Relaxed structures from a DFT study of these cases:
- solid W(C11H19N2)2(NtBu)2 (C11H19N2 has SMILES CC(C)(C)c1cc(C(C)(C)C)[n-]n1); molecular crystal, 4 formula units per primitive cell
- gaseous W(C11H19N2)2(NtBu)2 (C11H19N2 has SMILES CC(C)(C)c1cc(C(C)(C)C)[n-]n1); 4 formula units per primitive cell

They can include metastable forms, forms that only their symmetry keeps from distorting, and reference structures, such as a clean host or a free molecule. Many lattices were held, and may come from another functional.

The crystal (WC30H56N6), relaxed in rev-vdW-DF2 with the lattice free:
{"group": "P2_1/c", "cell": {"a": 17.92, "b": 10.902, "c": 18.638, "beta": 111.9}, "sites": [["C", "4e", 0.0022, 0.0584, 0.7805], ["C", "4e", 0.0089, 0.0724, 0.7009], ["C", "4e", 0.0142, 0.0483, 0.3444], ["C", "4e", 0.0468, 0.6764, 0.8445], ["C", "4e", 0.0865, 0.2435, 0], ["C", "4e", 0.0879, 0.0896, 0.1007], ["C", "4e", 0.1357, 0.1413, 0.0539], ["C", "4e", 0.1453, 0.6603, 0.067], ["C", "4e", 0.1526, 0.0397, 0.0051], ["C", "4e", 0.1953, 0.7227, 0.6933], ["C", "4e", 0.2102, 0.6671, 0.149], ["C", "4e", 0.2143, 0.1916, 0.1097], ["C", "4e", 0.2604, 0.6684, 0.4135], ["C", "4e", 0.2735, 0.0446, 0.3412], ["C", "4e", 0.2735, 0.0761, 0.475], ["C", "4e", 0.2933, 0.1518, 0.1277], ["C", "4e", 0.2939, 0.679, 0.144], ["C", "4e", 0.3043, 0.2496, 0.9041], ["C", "4e", 0.3135, 0.0432, 0.9116], ["C", "4e", 0.3138, 0.1135, 0.418], ["C", "4e", 0.3364, 0.5897, 0.4297], ["C", "4e", 0.3427, 0.2299, 0.1872], ["C", "4e", 0.3466, 0.1509, 0.9515], ["C", "4e", 0.3813, 0.6335, 0.3781], ["C", "4e", 0.3923, 0.6048, 0.5146], ["C", "4e", 0.4035, 0.0792, 0.4535], ["C", "4e", 0.433, 0.2324, 0.2276], ["C", "4e", 0.4567, 0.1926, 0.8025], ["C", "4e", 0.4648, 0.1007, 0.246], ["C", "4e", 0.4695, 0.2068, 0.6735], ["H", "4e", 0.0131, 0.037, 0.4028], ["H", "4e", 0.0202, 0.144, 0.8139], ["H", "4e", 0.0281, 0.2068, 0.961], ["H", "4e", 0.0285, 0.6214, 0.1855], ["H", "4e", 0.0299, 0.0517, 0.0615], ["H", "4e", 0.0315, 0.7371, 0.3118], ["H", "4e", 0.041, 0.6902, 0.9007], ["H", "4e", 0.0419, 0.5157, 0.3137], ["H", "4e", 0.0602, 0.5361, 0.7268], ["H", "4e", 0.0751, 0.1799, 0.5332], ["H", "4e", 0.0751, 0.0774, 0.3501], ["H", "4e", 0.0756, 0.1616, 0.1363], ["H", "4e", 0.0853, 0.6501, 0.0696], ["H", "4e", 0.0957, 0.0012, 0.9644], ["H", "4e", 0.11, 0.6536, 0.8552], ["H", "4e", 0.1185, 0.2205, 0.4642], ["H", "4e", 0.1216, 0.0158, 0.1396], ["H", "4e", 0.1345, 0.7264, 0.695], ["H", "4e", 0.1459, 0.7444, 0.0343], ["H", "4e", 0.1564, 0.5811, 0.0356], ["H", "4e", 0.1868, 0.0752, 0.9711], ["H", "4e", 0.1872, 0.5358, 0.542], ["H", "4e", 0.2017, 0.6364, 0.6653], ["H", "4e", 0.2085, 0.0955, 0.4501], ["H", "4e", 0.2086, 0.0648, 0.3153], ["H", "4e", 0.2189, 0.6599, 0.3529], ["H", "4e", 0.2278, 0.6405, 0.4506], ["H", "4e", 0.2395, 0.7215, 0.7531], ["H", "4e", 0.2772, 0.7342, 0.9253], ["H", "4e", 0.2812, 0.5551, 0.851], ["H", "4e", 0.2816, 0.523, 0.9874], ["H", "4e", 0.2959, 0.7403, 0.609], ["H", "4e", 0.2994, 0.1266, 0.5301], ["H", "4e", 0.3, 0.0708, 0.2986], ["H", "4e", 0.3078, 0.5964, 0.1173], ["H", "4e", 0.3125, 0.0769, 0.1002], ["H", "4e", 0.3407, 0.6899, 0.2021], ["H", "4e", 0.3438, 0.6214, 0.3165], ["H", "4e", 0.3628, 0.5754, 0.5542], ["H", "4e", 0.3951, 0.1571, 0.0077], ["H", "4e", 0.3974, 0.7313, 0.3889], ["H", "4e", 0.4092, 0.702, 0.5267], ["H", "4e", 0.4099, 0.5204, 0.9648], ["H", "4e", 0.4311, 0.232, 0.8427], ["H", "4e", 0.4344, 0.1265, 0.509], ["H", "4e", 0.4348, 0.1023, 0.4144], ["H", "4e", 0.4349, 0.0976, 0.7906], ["H", "4e", 0.4372, 0.5805, 0.3903], ["H", "4e", 0.4387, 0.0545, 0.2839], ["H", "4e", 0.4447, 0.114, 0.6569], ["H", "4e", 0.4483, 0.5517, 0.5284], ["H", "4e", 0.4499, 0.0454, 0.193], ["H", "4e", 0.4565, 0.2388, 0.1205], ["H", "4e", 0.4646, 0.6991, 0.7975], ["H", "4e", 0.4692, 0.6007, 0.2245], ["H", "4e", 0.4773, 0.691, 0.6687], ["N", "4e", 0.0912, 0.1034, 0.715], ["N", "4e", 0.2078, 0.5554, 0.1891], ["N", "4e", 0.218, 0.2106, 0.656], ["N", "4e", 0.2475, 0.2034, 0.8406], ["N", "4e", 0.253, 0.0779, 0.8452], ["N", "4e", 0.2963, 0.1871, 0.703], ["W", "4e", 0.1938, 0.0871, 0.7273]]}

A free molecule (30 C, 56 H, 6 N and 1 W atoms), relaxed in rev-vdW-DF2:
93
pbc="F F F"
H 1.954 0.477 -4.192
H -4.451 1.278 0.315
H 4.112 0.142 1.821
H 3.855 1.866 1.442
H 4.604 1.398 3
H 1.43 -0.087 4.453
H 3.158 0.224 4.792
H 2.689 -1.002 3.578
H 2.074 3.193 2.705
H 2.819 2.718 4.262
H 1.089 2.393 3.961
H -0.937 -2.684 3.381
H 0.732 -2.451 3.969
H 0.047 -4.099 3.861
H 2.071 -4.773 2.401
H 2.706 -3.103 2.483
H 2.41 -3.87 0.898
H -1.35 -3.767 1.112
H -0.356 -5.175 1.597
H 0.025 -4.278 0.099
H 1.389 -3 -1.276
H 2.437 -3.972 -2.352
H 1.109 -2.987 -3.035
H 4.645 -1.064 -1.395
H 4.516 -2.846 -1.421
H 3.501 -1.889 -0.306
H 2.75 -1.824 -4.586
H 4.083 -2.789 -3.908
H 4.195 -1.009 -3.924
H 0.214 2.05 -5.01
H -1.266 1.612 -4.121
H -0.97 3.31 -4.584
H 2.059 3.393 -3.847
H 1.85 3.91 -2.154
H 0.863 4.657 -3.444
H -0.281 3.346 -0.889
H -1.553 2.367 -1.65
H -1.272 4.046 -2.201
H -0.539 2.821 2.01
H -1.51 3.835 3.117
H -1.936 3.736 1.384
H -0.942 0.82 3.6
H -2.61 0.337 4.004
H -1.94 1.861 4.653
H -4.297 3.057 1.978
H -3.894 3.136 3.709
H -4.596 1.644 3.028
H -1.596 -0.565 -2.958
H -2.798 -1.72 -3.606
H -1.865 -2.113 -2.132
H -4.018 -2.536 -0.846
H -4.951 -2.195 -2.331
H -5.311 -1.31 -0.823
H -4.997 0.902 -2.07
H -4.616 0.01 -3.563
H -3.476 1.232 -2.936
N 1.513 0.727 1.855
N 0.566 -1.934 1.326
C 1.688 0.436 -3.14
C -3.459 0.838 0.355
C 2.068 -0.55 -2.225
C 0.892 1.364 -2.424
C -2.496 1.052 1.342
C -2.883 -0.064 -0.577
N 1.543 -0.192 -1.026
N 0.828 0.971 -1.147
N -1.424 0.284 1.011
N -1.658 -0.395 -0.158
C 3.845 1.12 2.251
C 2.431 -0.019 4
C 2.085 2.425 3.494
C 0.079 -3.109 3.379
C 2.036 -3.778 1.929
C -0.329 -4.175 1.136
C 1.888 -3.02 -2.256
C 3.944 -1.91 -1.313
C 3.507 -1.858 -3.787
C -0.489 2.384 -4.231
C 1.318 3.714 -3.098
C -0.779 3.126 -1.846
C -1.559 3.162 2.245
C -1.961 1.197 3.774
C -3.904 2.476 2.827
C -2.366 -1.303 -2.682
C -4.502 -1.74 -1.433
C -4.181 0.438 -2.645
C 2.45 1.054 2.9
C 0.596 -3.236 1.934
C 2.854 -1.826 -2.399
C 0.231 2.638 -2.895
C -2.485 1.964 2.545
C -3.474 -0.661 -1.832
W 0.531 -0.262 0.758

A free molecule (30 C, 56 H, 6 N and 1 W atoms), relaxed in rev-vdW-DF2:
93
pbc="F F F"
H 0.411 -2.217 -4.028
H -4.251 -0.205 1.789
H 0.497 4.447 1.389
H 1.868 3.694 2.249
H 2.117 5.193 1.305
H 1.659 3.542 -2.076
H 1.973 5.112 -1.275
H 0.364 4.339 -1.144
H 3.751 2.597 0.922
H 3.977 4.069 -0.068
H 3.648 2.496 -0.857
H 4.472 0.305 1.449
H 4.235 -1.463 1.37
H 4.965 -0.727 2.824
H 3.153 -1.88 4.264
H 2.436 -2.573 2.777
H 1.428 -1.595 3.876
H 3.069 1.705 3.055
H 3.508 0.652 4.433
H 1.787 0.932 4.026
H 4.043 -0.681 -2.763
H 4.843 -1.877 -1.705
H 3.767 -0.638 -1.003
H 3.885 -3.743 -3.119
H 3.057 -2.57 -4.177
H 2.131 -3.88 -3.391
H 2.37 -2.525 0.114
H 3.497 -3.72 -0.599
H 1.739 -3.853 -0.893
H -1.969 -2.085 -4.638
H -2.799 -2.146 -3.063
H -3.52 -1.238 -4.42
H -0.88 0.087 -5.433
H -0.988 1.557 -4.43
H -2.448 0.92 -5.242
H -2.23 1.516 -2.216
H -2.944 0.01 -1.604
H -3.677 0.834 -3.013
H -1.739 2.134 4.107
H -1.777 3.812 3.493
H -0.569 2.656 2.868
H -4.207 1.844 3.506
H -4.77 2.215 1.852
H -4.224 3.529 2.922
H -1.399 3.137 0.452
H -2.575 4.301 1.137
H -3.134 2.973 0.079
H -1.514 -2.821 -0.995
H -1.972 -4.396 -0.281
H -0.723 -3.379 0.494
H -1.992 -3.437 2.692
H -3.22 -4.494 1.938
H -3.716 -2.985 2.753
H -4.923 -2.262 0.619
H -4.396 -3.754 -0.196
H -4.035 -2.164 -0.922
N 1.204 2.144 0.145
N 1.835 -0.227 1.627
C 0.441 -1.547 -3.174
C -3.187 -0.185 1.573
C 1.456 -1.464 -2.219
C -0.538 -0.591 -2.803
C -2.333 0.912 1.708
C -2.391 -1.256 1.095
N 1.099 -0.478 -1.356
N -0.116 0.052 -1.709
N -1.091 0.483 1.36
N -1.126 -0.836 0.984
C 1.575 4.235 1.336
C 1.447 4.148 -1.182
C 3.416 3.125 0.017
C 4.208 -0.588 2.036
C 2.436 -1.699 3.447
C 2.795 0.792 3.604
C 3.915 -1.305 -1.865
C 2.958 -3.164 -3.255
C 2.573 -3.143 -0.774
C -2.571 -1.5 -3.925
C -1.517 0.637 -4.723
C -2.724 0.581 -2.52
C -1.609 2.76 3.21
C -4.035 2.485 2.627
C -2.413 3.244 0.867
C -1.68 -3.359 -0.048
C -2.936 -3.446 2.126
C -4.111 -2.714 0.028
C 1.903 3.401 0.086
C 2.813 -0.426 2.664
C 2.722 -2.265 -2.035
C -1.836 -0.223 -3.482
C -2.599 2.342 2.106
C -2.776 -2.686 0.793
W 0.733 0.462 0.428
